Relaxed structures from a DFT study of an adlayer of NO on Ni(111)

They can include metastable forms and reference structures, such as a clean host or a free molecule. Learned potentials proposed many of the starting structures, and made any amorphous part.

A slab (N8Ni64O8, net moment 28.8 μB), relaxed in rev-vdW-DF2 with the first 32 atoms held:
80
Lattice="9.8909 0 0 -4.9455 8.5658 0 0 0 22.5" pbc="T T F"
Ni 0 0 6
Ni 2.473 0 6
Ni 4.946 0 6
Ni 7.418 0 6
Ni -1.236 2.141 6
Ni 1.236 2.141 6
Ni 3.709 2.141 6
Ni 6.182 2.141 6
Ni -2.473 4.283 6
Ni 0 4.283 6
Ni 2.473 4.283 6
Ni 4.946 4.283 6
Ni -3.709 6.424 6
Ni -1.236 6.424 6
Ni 1.236 6.424 6
Ni 3.709 6.424 6
Ni 0 1.428 8.019
Ni 2.473 1.428 8.019
Ni 4.946 1.428 8.019
Ni 7.418 1.428 8.019
Ni -1.236 3.569 8.019
Ni 1.236 3.569 8.019
Ni 3.709 3.569 8.019
Ni 6.182 3.569 8.019
Ni -2.473 5.71 8.019
Ni 0 5.71 8.019
Ni 2.473 5.71 8.019
Ni 4.946 5.71 8.019
Ni -3.709 7.852 8.019
Ni -1.236 7.852 8.019
Ni 1.236 7.852 8.019
Ni 3.709 7.852 8.019
Ni 3.709 0.713 10.031
Ni 6.177 0.715 10.021
Ni 8.667 0.714 10.023
Ni 0.011 2.836 10.018
Ni 4.937 2.841 10.002
Ni -1.229 5.006 10.017
Ni 1.24 5.004 10.018
Ni 3.72 5 10.02
Ni 6.185 5.001 10.026
Ni 0.008 7.122 10.029
Ni 1.213 0.709 10.061
Ni 7.436 2.85 10.058
Ni 2.474 2.85 10.057
Ni -2.469 7.144 10.06
Ni 2.485 7.137 10.06
Ni 4.951 7.131 10.06
Ni 7.395 0.06 12.02
Ni 4.96 4.23 12.018
Ni -2.446 4.297 12.036
Ni 0.016 4.271 11.989
Ni 2.485 4.321 12.024
Ni 0.021 8.542 12.029
Ni 2.459 0.045 12.051
Ni 6.178 2.155 12.058
Ni 3.727 2.134 12.19
Ni -1.213 2.172 12.193
Ni 1.256 2.161 12.201
Ni -3.665 6.41 12.172
Ni -1.207 6.436 12.179
Ni 1.255 6.436 12.202
Ni 3.741 6.375 12.189
Ni 4.872 8.521 12.217
N 5.051 2.915 13.31
N 0.062 3.075 13.349
N -2.409 5.57 13.345
N 8.396 0.742 13.362
N 2.488 1.32 13.366
N 2.471 5.577 13.359
N 5.016 7.05 13.409
N 0.019 7.279 13.357
O 5.122 3.002 14.51
O 0.055 3.196 14.544
O -2.402 5.46 14.544
O 8.321 0.702 14.56
O 2.501 1.215 14.567
O 2.466 5.455 14.557
O 5.02 7.048 14.609
O 0.005 7.388 14.555

A slab (N8Ni64O8, net moment 28.7 μB), relaxed in rev-vdW-DF2 with the first 32 atoms held:
80
Lattice="9.8909 0 0 -4.9455 8.5658 0 0 0 22.5" pbc="T T F"
Ni 0 0 6
Ni 2.473 0 6
Ni 4.946 0 6
Ni 7.418 0 6
Ni -1.236 2.141 6
Ni 1.236 2.141 6
Ni 3.709 2.141 6
Ni 6.182 2.141 6
Ni -2.473 4.283 6
Ni 0 4.283 6
Ni 2.473 4.283 6
Ni 4.946 4.283 6
Ni -3.709 6.424 6
Ni -1.236 6.424 6
Ni 1.236 6.424 6
Ni 3.709 6.424 6
Ni 0 1.428 8.019
Ni 2.473 1.428 8.019
Ni 4.946 1.428 8.019
Ni 7.418 1.428 8.019
Ni -1.236 3.569 8.019
Ni 1.236 3.569 8.019
Ni 3.709 3.569 8.019
Ni 6.182 3.569 8.019
Ni -2.473 5.71 8.019
Ni 0 5.71 8.019
Ni 2.473 5.71 8.019
Ni 4.946 5.71 8.019
Ni -3.709 7.852 8.019
Ni -1.236 7.852 8.019
Ni 1.236 7.852 8.019
Ni 3.709 7.852 8.019
Ni 1.211 0.693 10.035
Ni 3.714 0.713 10.029
Ni 6.182 0.719 10.018
Ni 8.66 0.717 10.02
Ni 0.01 2.837 10.022
Ni 4.939 2.846 10.002
Ni 2.481 2.856 10.034
Ni -1.23 5.008 10.031
Ni 1.234 5.002 10.026
Ni 3.723 4.996 10.026
Ni 0.008 7.125 10.026
Ni 7.426 2.868 10.061
Ni 6.203 4.994 10.061
Ni -2.471 7.142 10.051
Ni 2.48 7.133 10.053
Ni 4.946 7.125 10.053
Ni 2.462 0.046 12.049
Ni 7.394 0.045 12.02
Ni 6.16 2.151 12.046
Ni 0.038 4.234 12.024
Ni 4.971 4.233 12.032
Ni 2.459 4.291 12.033
Ni 0.029 8.556 12.024
Ni -1.22 2.135 12.146
Ni 1.276 2.127 12.063
Ni 3.717 2.142 12.193
Ni -2.388 4.309 12.214
Ni -3.7 6.425 12.151
Ni 1.241 6.418 12.196
Ni 3.709 6.364 12.17
Ni -1.213 6.48 12.163
Ni 4.874 8.529 12.202
N 8.43 0.737 13.346
N 2.4 1.379 13.323
N 5.044 2.905 13.312
N -1.001 3.539 13.346
N 2.45 5.556 13.355
N -2.46 5.801 13.386
N 4.957 7.044 13.391
N 0.041 7.295 13.35
O 8.325 0.706 14.542
O 2.335 1.316 14.526
O 5.123 2.975 14.514
O -0.902 3.566 14.544
O 0.029 7.403 14.549
O 2.459 5.457 14.555
O -2.451 5.812 14.587
O 4.952 7.041 14.591

A slab (N9Ni64O9, net moment 28.7 μB), relaxed in rev-vdW-DF2 with the first 32 atoms held:
82
Lattice="9.8909 0 0 -4.9455 8.5658 0 0 0 22.5" pbc="T T F"
Ni 0 0 6
Ni 2.473 0 6
Ni 4.946 0 6
Ni 7.418 0 6
Ni -1.236 2.141 6
Ni 1.236 2.141 6
Ni 3.709 2.141 6
Ni 6.182 2.141 6
Ni -2.473 4.283 6
Ni 0 4.283 6
Ni 2.473 4.283 6
Ni 4.946 4.283 6
Ni -3.709 6.424 6
Ni -1.236 6.424 6
Ni 1.236 6.424 6
Ni 3.709 6.424 6
Ni 0 1.428 8.019
Ni 2.473 1.428 8.019
Ni 4.946 1.428 8.019
Ni 7.418 1.428 8.019
Ni -1.236 3.569 8.019
Ni 1.236 3.569 8.019
Ni 3.709 3.569 8.019
Ni 6.182 3.569 8.019
Ni -2.473 5.71 8.019
Ni 0 5.71 8.019
Ni 2.473 5.71 8.019
Ni 4.946 5.71 8.019
Ni -3.709 7.852 8.019
Ni -1.236 7.852 8.019
Ni 1.236 7.852 8.019
Ni 3.709 7.852 8.019
Ni 1.243 0.719 10.047
Ni 3.735 0.716 10.046
Ni 6.172 0.719 10.013
Ni 8.669 0.703 9.999
Ni 0.018 2.84 10.01
Ni 4.936 2.84 10.017
Ni 7.408 2.847 10.044
Ni -1.225 4.996 10.022
Ni 1.244 5.007 10.02
Ni 6.176 4.999 10.018
Ni -2.467 7.139 10.048
Ni 2.48 7.135 10.038
Ni 4.957 7.133 10.045
Ni 2.47 2.859 10.089
Ni 3.695 4.995 10.051
Ni 0.002 7.135 10.05
Ni 2.53 0.008 12.028
Ni 7.435 0.043 11.981
Ni 8.648 2.151 12.012
Ni 0.004 4.242 12.01
Ni -2.438 4.259 12.031
Ni 4.94 4.268 11.995
Ni 4.947 8.543 12.137
Ni 3.726 2.155 12.192
Ni 6.179 2.175 12.192
Ni 2.434 4.33 12.216
Ni -3.665 6.396 12.15
Ni -1.233 6.386 12.158
Ni 1.25 6.435 12.152
Ni 3.767 6.442 12.15
Ni 0.08 8.534 12.198
Ni 1.24 2.104 12.305
N 6.459 0.737 13.34
N -2.468 5.523 13.338
N 2.627 1.209 13.382
N -0.319 1.349 13.355
N 4.924 3.076 13.352
N 1.058 3.674 13.374
N 2.557 5.849 13.39
N -0.055 7.062 13.392
N 5.052 7.132 13.375
O 6.563 0.682 14.536
O -0.433 1.358 14.549
O -2.478 5.439 14.538
O 2.636 1.097 14.581
O 4.93 3.185 14.55
O 0.952 3.751 14.569
O 2.56 5.879 14.589
O -0.057 7.058 14.591
O 5.061 7.143 14.574

A slab (N9Ni64O9, net moment 28.3 μB), relaxed in rev-vdW-DF2 with the first 32 atoms held:
82
Lattice="9.8909 0 0 -4.9455 8.5658 0 0 0 22.5" pbc="T T F"
Ni 0 0 6
Ni 2.473 0 6
Ni 4.946 0 6
Ni 7.418 0 6
Ni -1.236 2.141 6
Ni 1.236 2.141 6
Ni 3.709 2.141 6
Ni 6.182 2.141 6
Ni -2.473 4.283 6
Ni 0 4.283 6
Ni 2.473 4.283 6
Ni 4.946 4.283 6
Ni -3.709 6.424 6
Ni -1.236 6.424 6
Ni 1.236 6.424 6
Ni 3.709 6.424 6
Ni 0 1.428 8.019
Ni 2.473 1.428 8.019
Ni 4.946 1.428 8.019
Ni 7.418 1.428 8.019
Ni -1.236 3.569 8.019
Ni 1.236 3.569 8.019
Ni 3.709 3.569 8.019
Ni 6.182 3.569 8.019
Ni -2.473 5.71 8.019
Ni 0 5.71 8.019
Ni 2.473 5.71 8.019
Ni 4.946 5.71 8.019
Ni -3.709 7.852 8.019
Ni -1.236 7.852 8.019
Ni 1.236 7.852 8.019
Ni 3.709 7.852 8.019
Ni 1.241 0.717 10.048
Ni 3.727 0.705 10.004
Ni 6.175 0.711 10.017
Ni 8.655 0.712 10.021
Ni 4.954 2.84 10.004
Ni 0.009 2.866 10.025
Ni 2.462 2.861 10.016
Ni 1.248 4.99 10.029
Ni 3.718 5 10.042
Ni 6.184 5.01 10.02
Ni -2.461 7.128 10.035
Ni 2.47 7.119 10.048
Ni 4.951 7.149 10.046
Ni 7.419 2.865 10.063
Ni -1.257 5.004 10.053
Ni 0.01 7.12 10.091
Ni 2.513 0.009 12.003
Ni 3.694 2.133 11.987
Ni -1.207 2.168 12.03
Ni 4.973 4.237 11.996
Ni -0.038 4.295 12.035
Ni 2.472 8.55 11.999
Ni -3.715 6.455 12.134
Ni 3.771 6.451 12.145
Ni 4.989 0.003 12.175
Ni 0.012 0.061 12.158
Ni 6.205 2.082 12.162
Ni 1.241 2.17 12.186
Ni 2.539 4.247 12.158
Ni 7.364 4.252 12.225
Ni 1.303 6.337 12.209
Ni -1.217 6.444 12.291
N 6.366 0.598 13.344
N 2.61 2.75 13.333
N 5.914 3.458 13.345
N -0.111 1.554 13.352
N 0.055 5.513 13.379
N -2.59 5.704 13.409
N 2.677 5.658 13.387
N 4.983 7.236 13.374
N -1.319 8.166 13.37
O 6.467 0.55 14.542
O 2.733 2.686 14.529
O 5.771 3.492 14.537
O -0.192 1.585 14.552
O 0.069 5.398 14.576
O 2.71 5.638 14.587
O -2.625 5.704 14.608
O 4.986 7.242 14.573
O -1.407 8.246 14.565

A slab (N9Ni64O9, net moment 28.2 μB), relaxed in rev-vdW-DF2 with the first 32 atoms held:
82
Lattice="9.8909 0 0 -4.9455 8.5658 0 0 0 22.5" pbc="T T F"
Ni 0 0 6
Ni 2.473 0 6
Ni 4.946 0 6
Ni 7.418 0 6
Ni -1.236 2.141 6
Ni 1.236 2.141 6
Ni 3.709 2.141 6
Ni 6.182 2.141 6
Ni -2.473 4.283 6
Ni 0 4.283 6
Ni 2.473 4.283 6
Ni 4.946 4.283 6
Ni -3.709 6.424 6
Ni -1.236 6.424 6
Ni 1.236 6.424 6
Ni 3.709 6.424 6
Ni 0 1.428 8.019
Ni 2.473 1.428 8.019
Ni 4.946 1.428 8.019
Ni 7.418 1.428 8.019
Ni -1.236 3.569 8.019
Ni 1.236 3.569 8.019
Ni 3.709 3.569 8.019
Ni 6.182 3.569 8.019
Ni -2.473 5.71 8.019
Ni 0 5.71 8.019
Ni 2.473 5.71 8.019
Ni 4.946 5.71 8.019
Ni -3.709 7.852 8.019
Ni -1.236 7.852 8.019
Ni 1.236 7.852 8.019
Ni 3.709 7.852 8.019
Ni 1.242 0.7 10.041
Ni 3.728 0.738 10.042
Ni 6.174 0.717 10.011
Ni 8.668 0.72 10.037
Ni 0.013 2.842 10.021
Ni 4.956 2.842 10.013
Ni 2.474 2.853 10.05
Ni -1.239 5.018 10.028
Ni 1.233 4.982 10.017
Ni 3.705 4.985 10.044
Ni 6.2 4.99 10.028
Ni -2.484 7.138 10.029
Ni 2.471 7.133 10.014
Ni 4.936 7.122 10.038
Ni 7.43 2.849 10.086
Ni -0.015 7.14 10.06
Ni 2.536 0.021 12.023
Ni -0.033 4.295 12.026
Ni 4.992 4.261 11.991
Ni 1.205 6.383 12.021
Ni 2.482 8.558 11.979
Ni 1.269 2.076 12.141
Ni 6.136 6.399 12.126
Ni 4.945 8.483 12.124
Ni -1.166 2.113 12.182
Ni 6.216 2.101 12.179
Ni 3.741 2.231 12.196
Ni -2.423 4.284 12.17
Ni 2.407 4.272 12.176
Ni 3.648 6.377 12.151
Ni -1.262 6.479 12.237
Ni 0.059 8.56 12.176
N 6.398 0.564 13.345
N 5.126 3.071 13.344
N -1.092 3.592 13.34
N 2.297 5.759 13.344
N 0.081 1.253 13.37
N 2.404 2.845 13.392
N -2.593 5.717 13.381
N 4.869 7.05 13.362
N -1.281 8.079 13.358
O 6.491 0.511 14.542
O 5.144 3.178 14.541
O -0.989 3.646 14.537
O 2.226 5.821 14.543
O 0.091 1.231 14.569
O 2.402 2.836 14.592
O -2.622 5.714 14.581
O 4.865 7.047 14.561
O -1.379 8.164 14.555

A slab (N9Ni64O9, net moment 28.2 μB), relaxed in rev-vdW-DF2 with the first 32 atoms held:
82
Lattice="9.8909 0 0 -4.9455 8.5658 0 0 0 22.5" pbc="T T F"
Ni 0 0 6
Ni 2.473 0 6
Ni 4.946 0 6
Ni 7.418 0 6
Ni -1.236 2.141 6
Ni 1.236 2.141 6
Ni 3.709 2.141 6
Ni 6.182 2.141 6
Ni -2.473 4.283 6
Ni 0 4.283 6
Ni 2.473 4.283 6
Ni 4.946 4.283 6
Ni -3.709 6.424 6
Ni -1.236 6.424 6
Ni 1.236 6.424 6
Ni 3.709 6.424 6
Ni 0 1.428 8.019
Ni 2.473 1.428 8.019
Ni 4.946 1.428 8.019
Ni 7.418 1.428 8.019
Ni -1.236 3.569 8.019
Ni 1.236 3.569 8.019
Ni 3.709 3.569 8.019
Ni 6.182 3.569 8.019
Ni -2.473 5.71 8.019
Ni 0 5.71 8.019
Ni 2.473 5.71 8.019
Ni 4.946 5.71 8.019
Ni -3.709 7.852 8.019
Ni -1.236 7.852 8.019
Ni 1.236 7.852 8.019
Ni 3.709 7.852 8.019
Ni 1.234 0.716 10.035
Ni 3.728 0.738 10.034
Ni 6.178 0.706 10.015
Ni 8.663 0.714 10.048
Ni 4.948 2.84 10.012
Ni 7.42 2.831 10.037
Ni -1.234 5.019 10.024
Ni 3.705 4.986 10.039
Ni 6.19 4.996 10.002
Ni -2.455 7.139 10.021
Ni 4.937 7.14 10.013
Ni 0.001 2.866 10.055
Ni 2.465 2.854 10.052
Ni 1.227 4.981 10.051
Ni 0.021 7.138 10.059
Ni 2.472 7.113 10.052
Ni 2.498 0.028 11.991
Ni 5.013 4.274 11.996
Ni 7.397 4.3 12.01
Ni -3.673 6.398 12.005
Ni 2.467 8.535 12.009
Ni 3.776 6.406 12.146
Ni 4.965 8.504 12.139
Ni 4.952 0.012 12.177
Ni 1.218 2.113 12.158
Ni 6.177 2.086 12.156
Ni 8.67 2.112 12.165
Ni 3.719 2.231 12.194
Ni -0.114 4.302 12.185
Ni 2.449 4.269 12.159
Ni 1.27 6.356 12.193
Ni -1.241 6.496 12.2
N 6.347 0.546 13.345
N 5.105 3.068 13.337
N -1.579 3.511 13.344
N 5.144 7.027 13.325
N 0 1.297 13.376
N 2.381 2.83 13.394
N -0.036 5.724 13.395
N 2.633 5.697 13.388
N -1.398 8.071 13.352
O 6.429 0.519 14.545
O 5.13 3.157 14.534
O -1.662 3.538 14.54
O 5.23 6.991 14.523
O -1.484 8.128 14.549
O -0.008 1.294 14.577
O 2.388 2.823 14.595
O -0.038 5.721 14.596
O 2.657 5.689 14.588

A slab (N10Ni64O10, net moment 28.3 μB), relaxed in rev-vdW-DF2 with the first 32 atoms held:
84
Lattice="9.8909 0 0 -4.9455 8.5658 0 0 0 22.5" pbc="T T F"
Ni 0 0 6
Ni 2.473 0 6
Ni 4.946 0 6
Ni 7.418 0 6
Ni -1.236 2.141 6
Ni 1.236 2.141 6
Ni 3.709 2.141 6
Ni 6.182 2.141 6
Ni -2.473 4.283 6
Ni 0 4.283 6
Ni 2.473 4.283 6
Ni 4.946 4.283 6
Ni -3.709 6.424 6
Ni -1.236 6.424 6
Ni 1.236 6.424 6
Ni 3.709 6.424 6
Ni 0 1.428 8.019
Ni 2.473 1.428 8.019
Ni 4.946 1.428 8.019
Ni 7.418 1.428 8.019
Ni -1.236 3.569 8.019
Ni 1.236 3.569 8.019
Ni 3.709 3.569 8.019
Ni 6.182 3.569 8.019
Ni -2.473 5.71 8.019
Ni 0 5.71 8.019
Ni 2.473 5.71 8.019
Ni 4.946 5.71 8.019
Ni -3.709 7.852 8.019
Ni -1.236 7.852 8.019
Ni 1.236 7.852 8.019
Ni 3.709 7.852 8.019
Ni 1.239 0.719 10.04
Ni 3.737 0.716 10.038
Ni 6.176 0.73 10.027
Ni 8.663 0.713 10.02
Ni 0.01 2.833 10.021
Ni 4.947 2.838 10.032
Ni -1.232 4.994 10.027
Ni 1.242 5.003 10.008
Ni 3.695 4.992 10.039
Ni 6.181 4.994 10.03
Ni -2.471 7.137 10.032
Ni 0.003 7.136 10.038
Ni 2.475 7.137 10.028
Ni 4.948 7.133 10.029
Ni 2.47 2.854 10.084
Ni 7.418 2.854 10.053
Ni 7.419 0.027 11.991
Ni 0.027 4.246 11.988
Ni 4.92 4.268 12.001
Ni -2.42 8.565 12.005
Ni -1.226 2.136 12.116
Ni -2.443 4.309 12.117
Ni -3.699 6.42 12.115
Ni -1.236 6.411 12.119
Ni 1.245 6.418 12.129
Ni 3.736 6.429 12.122
Ni 4.94 8.521 12.113
Ni 3.728 2.133 12.177
Ni 2.432 4.316 12.197
Ni 0.07 8.519 12.19
Ni 1.265 2.089 12.298
Ni 6.183 2.182 12.293
N -2.492 5.734 13.349
N 6.382 0.612 13.363
N 2.656 1.168 13.375
N -0.156 1.271 13.386
N 7.611 3.001 13.393
N 4.788 3.106 13.377
N 1.063 3.658 13.36
N 2.543 5.828 13.374
N -0.048 7.008 13.376
N 4.989 7.102 13.354
O -2.495 5.738 14.549
O 6.506 0.528 14.556
O 2.673 1.051 14.573
O -0.2 1.241 14.583
O 7.652 3.027 14.588
O 4.77 3.231 14.572
O 0.938 3.745 14.553
O 2.546 5.857 14.573
O -0.051 6.984 14.573
O 4.994 7.1 14.552

A slab (N10Ni64O10, net moment 27.9 μB), relaxed in rev-vdW-DF2 with the first 32 atoms held:
84
Lattice="9.8909 0 0 -4.9455 8.5658 0 0 0 22.5" pbc="T T F"
Ni 0 0 6
Ni 2.473 0 6
Ni 4.946 0 6
Ni 7.418 0 6
Ni -1.236 2.141 6
Ni 1.236 2.141 6
Ni 3.709 2.141 6
Ni 6.182 2.141 6
Ni -2.473 4.283 6
Ni 0 4.283 6
Ni 2.473 4.283 6
Ni 4.946 4.283 6
Ni -3.709 6.424 6
Ni -1.236 6.424 6
Ni 1.236 6.424 6
Ni 3.709 6.424 6
Ni 0 1.428 8.019
Ni 2.473 1.428 8.019
Ni 4.946 1.428 8.019
Ni 7.418 1.428 8.019
Ni -1.236 3.569 8.019
Ni 1.236 3.569 8.019
Ni 3.709 3.569 8.019
Ni 6.182 3.569 8.019
Ni -2.473 5.71 8.019
Ni 0 5.71 8.019
Ni 2.473 5.71 8.019
Ni 4.946 5.71 8.019
Ni -3.709 7.852 8.019
Ni -1.236 7.852 8.019
Ni 1.236 7.852 8.019
Ni 3.709 7.852 8.019
Ni 1.239 0.713 10.025
Ni 3.731 0.735 10.029
Ni 6.175 0.71 10.011
Ni 8.658 0.718 10.029
Ni 4.955 2.84 10.005
Ni 0.007 2.867 10.046
Ni 2.472 2.854 10.041
Ni -1.236 5.013 10.038
Ni 1.226 4.982 10.048
Ni 3.706 4.99 10.026
Ni 6.198 4.999 10.015
Ni -2.464 7.136 10.036
Ni 2.459 7.117 10.037
Ni 4.941 7.134 10.017
Ni 7.425 2.852 10.064
Ni 0 7.131 10.081
Ni 2.509 0.048 11.992
Ni 4.99 4.263 11.974
Ni 2.469 8.541 11.99
Ni -1.19 2.095 12.134
Ni 1.255 2.118 12.13
Ni 2.458 4.256 12.136
Ni 7.409 4.286 12.126
Ni 3.72 6.412 12.105
Ni 6.141 6.432 12.092
Ni 4.952 8.531 12.089
Ni 4.98 0.017 12.17
Ni 6.202 2.092 12.153
Ni 3.744 2.222 12.183
Ni -0.077 4.291 12.188
Ni 1.258 6.358 12.181
Ni -1.269 6.497 12.284
N 6.38 0.562 13.342
N 5.124 3.07 13.326
N 4.916 7.147 13.335
N 0.093 1.291 13.351
N 2.411 2.828 13.379
N -1.407 3.421 13.381
N -2.692 5.695 13.383
N 0.025 5.72 13.426
N 2.631 5.654 13.37
N -1.347 8.187 13.366
O 6.472 0.533 14.541
O 0.102 1.274 14.549
O 5.152 3.182 14.523
O 4.912 7.154 14.533
O 2.416 2.82 14.579
O -1.441 3.392 14.578
O 2.671 5.638 14.567
O -2.745 5.684 14.579
O 0.048 5.715 14.626
O -1.442 8.253 14.562

A slab (N10Ni64O10, net moment 28.1 μB), relaxed in rev-vdW-DF2 with the first 32 atoms held:
84
Lattice="9.8909 0 0 -4.9455 8.5658 0 0 0 22.5" pbc="T T F"
Ni 0 0 6
Ni 2.473 0 6
Ni 4.946 0 6
Ni 7.418 0 6
Ni -1.236 2.141 6
Ni 1.236 2.141 6
Ni 3.709 2.141 6
Ni 6.182 2.141 6
Ni -2.473 4.283 6
Ni 0 4.283 6
Ni 2.473 4.283 6
Ni 4.946 4.283 6
Ni -3.709 6.424 6
Ni -1.236 6.424 6
Ni 1.236 6.424 6
Ni 3.709 6.424 6
Ni 0 1.428 8.019
Ni 2.473 1.428 8.019
Ni 4.946 1.428 8.019
Ni 7.418 1.428 8.019
Ni -1.236 3.569 8.019
Ni 1.236 3.569 8.019
Ni 3.709 3.569 8.019
Ni 6.182 3.569 8.019
Ni -2.473 5.71 8.019
Ni 0 5.71 8.019
Ni 2.473 5.71 8.019
Ni 4.946 5.71 8.019
Ni -3.709 7.852 8.019
Ni -1.236 7.852 8.019
Ni 1.236 7.852 8.019
Ni 3.709 7.852 8.019
Ni 1.221 0.722 10.04
Ni 3.719 0.724 10.038
Ni 6.184 0.716 10.024
Ni 8.667 0.719 10.008
Ni 0 2.833 10.039
Ni 4.939 2.837 10.03
Ni 7.416 2.861 10.033
Ni -1.229 4.997 10.028
Ni 1.252 4.998 10.039
Ni 3.693 4.996 10.032
Ni 6.176 4.992 10.034
Ni -2.467 7.14 10.029
Ni 0.005 7.139 10.032
Ni 2.478 7.135 10.025
Ni 4.951 7.13 10.033
Ni 2.481 2.859 10.085
Ni 2.462 0.006 12.002
Ni 7.458 0.015 11.994
Ni 0.006 4.258 12.001
Ni 4.914 4.255 12.011
Ni 6.203 2.162 12.119
Ni -2.459 4.31 12.108
Ni -3.671 6.408 12.11
Ni -1.214 6.429 12.115
Ni 3.745 6.42 12.123
Ni 1.241 6.459 12.124
Ni 0.037 8.541 12.12
Ni 1.226 2.128 12.202
Ni 8.628 2.138 12.162
Ni 4.935 8.532 12.159
Ni 3.719 2.098 12.309
Ni 2.447 4.301 12.311
N 8.556 0.649 13.323
N -2.421 5.729 13.344
N 2.32 1.146 13.387
N 5.158 1.297 13.393
N 7.377 2.988 13.363
N 0.925 3.568 13.387
N 3.906 3.675 13.403
N 2.474 5.947 13.396
N 5.05 7.026 13.364
N -0.024 7.118 13.356
O 8.432 0.577 14.516
O -2.421 5.729 14.543
O 2.308 1.023 14.583
O 5.209 1.269 14.59
O 7.369 3.003 14.56
O 0.812 3.617 14.583
O 4.048 3.754 14.595
O 2.475 6.002 14.593
O 5.061 7.016 14.562
O -0.031 7.117 14.555

A slab (N10Ni64O10, net moment 28.1 μB), relaxed in rev-vdW-DF2 with the first 32 atoms held:
84
Lattice="9.8909 0 0 -4.9455 8.5658 0 0 0 22.5" pbc="T T F"
Ni 0 0 6
Ni 2.473 0 6
Ni 4.946 0 6
Ni 7.418 0 6
Ni -1.236 2.141 6
Ni 1.236 2.141 6
Ni 3.709 2.141 6
Ni 6.182 2.141 6
Ni -2.473 4.283 6
Ni 0 4.283 6
Ni 2.473 4.283 6
Ni 4.946 4.283 6
Ni -3.709 6.424 6
Ni -1.236 6.424 6
Ni 1.236 6.424 6
Ni 3.709 6.424 6
Ni 0 1.428 8.019
Ni 2.473 1.428 8.019
Ni 4.946 1.428 8.019
Ni 7.418 1.428 8.019
Ni -1.236 3.569 8.019
Ni 1.236 3.569 8.019
Ni 3.709 3.569 8.019
Ni 6.182 3.569 8.019
Ni -2.473 5.71 8.019
Ni 0 5.71 8.019
Ni 2.473 5.71 8.019
Ni 4.946 5.71 8.019
Ni -3.709 7.852 8.019
Ni -1.236 7.852 8.019
Ni 1.236 7.852 8.019
Ni 3.709 7.852 8.019
Ni 1.22 0.715 10.037
Ni 3.732 0.714 10.036
Ni 6.19 0.713 10.036
Ni 8.652 0.713 10.035
Ni 0.004 2.833 10.028
Ni 4.946 2.833 10.029
Ni 7.421 2.86 10.023
Ni -1.223 4.993 10.023
Ni 1.258 5.003 10.034
Ni 3.692 5.002 10.036
Ni 6.174 4.994 10.023
Ni -2.471 7.135 10.02
Ni 0.008 7.131 10.029
Ni 4.942 7.131 10.029
Ni 2.474 2.863 10.052
Ni 2.475 7.159 10.066
Ni 4.928 4.249 12.005
Ni 0.034 4.252 12.002
Ni -2.462 8.554 11.996
Ni -1.235 2.175 12.126
Ni 6.199 2.172 12.126
Ni -2.465 4.327 12.083
Ni -3.697 6.413 12.094
Ni -1.232 6.414 12.095
Ni 1.243 6.43 12.136
Ni 3.718 6.43 12.136
Ni 0.026 8.524 12.133
Ni 4.939 8.522 12.13
Ni 7.429 0.085 12.203
Ni 1.258 2.103 12.182
Ni 3.702 2.103 12.179
Ni 2.48 4.275 12.316
N -2.462 5.744 13.326
N 6.043 0.797 13.381
N 8.819 0.801 13.381
N 2.478 1.159 13.351
N 7.424 3.041 13.352
N 0.956 3.528 13.375
N 3.997 3.529 13.373
N 2.48 5.876 13.409
N -0.059 7.022 13.36
N 5.021 7.018 13.36
O 7.424 3.066 14.548
O -2.463 5.743 14.524
O 6.014 0.814 14.579
O 8.845 0.818 14.579
O 2.481 1.067 14.55
O 0.834 3.554 14.571
O 4.124 3.551 14.569
O 2.481 5.912 14.609
O -0.076 7.009 14.557
O 5.038 7.008 14.557

A slab (N11Ni64O11, net moment 28 μB), relaxed in rev-vdW-DF2 with the first 32 atoms held:
86
Lattice="9.8909 0 0 -4.9455 8.5658 0 0 0 22.5" pbc="T T F"
Ni 0 0 6
Ni 2.473 0 6
Ni 4.946 0 6
Ni 7.418 0 6
Ni -1.236 2.141 6
Ni 1.236 2.141 6
Ni 3.709 2.141 6
Ni 6.182 2.141 6
Ni -2.473 4.283 6
Ni 0 4.283 6
Ni 2.473 4.283 6
Ni 4.946 4.283 6
Ni -3.709 6.424 6
Ni -1.236 6.424 6
Ni 1.236 6.424 6
Ni 3.709 6.424 6
Ni 0 1.428 8.019
Ni 2.473 1.428 8.019
Ni 4.946 1.428 8.019
Ni 7.418 1.428 8.019
Ni -1.236 3.569 8.019
Ni 1.236 3.569 8.019
Ni 3.709 3.569 8.019
Ni 6.182 3.569 8.019
Ni -2.473 5.71 8.019
Ni 0 5.71 8.019
Ni 2.473 5.71 8.019
Ni 4.946 5.71 8.019
Ni -3.709 7.852 8.019
Ni -1.236 7.852 8.019
Ni 1.236 7.852 8.019
Ni 3.709 7.852 8.019
Ni 1.225 0.735 10.012
Ni 3.717 0.725 9.973
Ni 6.194 0.714 10.007
Ni 8.651 0.725 10.046
Ni 4.954 2.852 10.025
Ni -1.22 4.987 10.044
Ni 3.712 5 10.045
Ni -2.479 7.132 10.008
Ni -0.001 7.111 9.993
Ni 2.48 7.129 10.045
Ni 4.94 7.143 10.039
Ni 0.007 2.843 10.072
Ni 2.474 2.859 10.065
Ni 7.435 2.864 10.063
Ni 1.233 4.995 10.073
Ni 6.18 4.984 10.062
Ni 2.487 0.018 11.942
Ni -0.02 8.531 11.943
Ni 0.03 0.031 12.094
Ni 3.78 2.085 12.117
Ni 6.2 2.112 12.09
Ni 4.949 4.22 12.147
Ni 2.503 4.335 12.131
Ni -3.719 6.45 12.091
Ni -1.272 6.438 12.109
Ni 2.457 8.527 12.096
Ni -2.465 4.332 12.159
Ni 0.019 4.265 12.181
Ni 3.733 6.442 12.217
Ni 1.169 6.458 12.164
Ni 8.638 2.122 12.253
Ni 1.334 2.161 12.289
N 2.702 1.17 13.329
N -0.193 7.333 13.306
N 0.048 1.34 13.419
N 7.269 1.288 13.371
N 5.025 2.732 13.361
N -1.285 3.632 13.412
N 1.339 3.742 13.424
N 3.766 4.942 13.394
N -2.542 5.836 13.357
N 2.397 7.162 13.38
N 5.096 7.259 13.368
O 2.743 1.022 14.52
O -0.229 7.487 14.495
O 0.043 1.295 14.616
O 7.239 1.272 14.567
O 5.025 2.698 14.558
O -1.314 3.643 14.61
O 1.365 3.764 14.623
O 3.783 4.943 14.59
O -2.537 5.886 14.554
O 2.379 7.17 14.577
O 5.116 7.263 14.563
